Relaxed structures from a DFT study of a free-standing 1.05 nm thick (110) film of RhAl (Pm-3m); 5 atomic layers, with 8 Cl atoms/nm² adsorbed in an ordered layer on the top face

They can include metastable forms, forms that only their symmetry keeps from distorting, and reference structures, such as a clean host or a free molecule. Many lattices were held, and may come from another functional.

A film (5 Al, 1 Cl and 5 Rh atoms), relaxed in PBEsol:
11
Lattice="2.9774 0 0 0 4.2107 0 0 0 23.4" pbc="T T F"
Al 1.5 2.113 7.399
Rh 0.011 0.007 7.578
Al 1.5 0.007 9.561
Rh 0.011 2.112 9.618
Rh 0.008 0.003 11.683
Al 1.498 2.11 11.675
Al 1.494 0 13.796
Rh 0.007 2.107 13.752
Rh 2.977 0.005 15.835
Al 1.491 2.109 15.914
Cl 2.956 4.192 18.168

A film (5 Al, 1 Cl and 5 Rh atoms), relaxed in PBEsol:
11
Lattice="2.9774 0 0 0 4.2107 0 0 0 23.4" pbc="T T F"
Al 1.625 2.18 7.4
Rh 0.136 0.073 7.559
Al 1.625 0.08 9.546
Rh 0.137 2.182 9.604
Rh 0.139 0.088 11.653
Al 1.628 2.199 11.68
Rh 0.142 2.208 13.75
Al 1.632 0.103 13.753
Rh 0.146 0.243 15.719
Al 1.635 2.293 16.02
Cl 0.142 3.114 17.783

A film (5 Al, 1 Cl and 5 Rh atoms), relaxed in r2SCAN:
11
Lattice="2.9774 0 0 0 4.2107 0 0 0 23.4" pbc="T T F"
Al 1.626 2.226 7.437
Rh 0.137 0.123 7.581
Al 1.626 0.115 9.573
Rh 0.137 2.224 9.638
Rh 0.137 0.107 11.691
Al 1.626 2.207 11.722
Al 1.626 0.091 13.799
Rh 0.137 2.196 13.794
Rh 0.137 4.157 15.766
Al 1.626 2.105 16.088
Cl 0.137 1.321 17.855
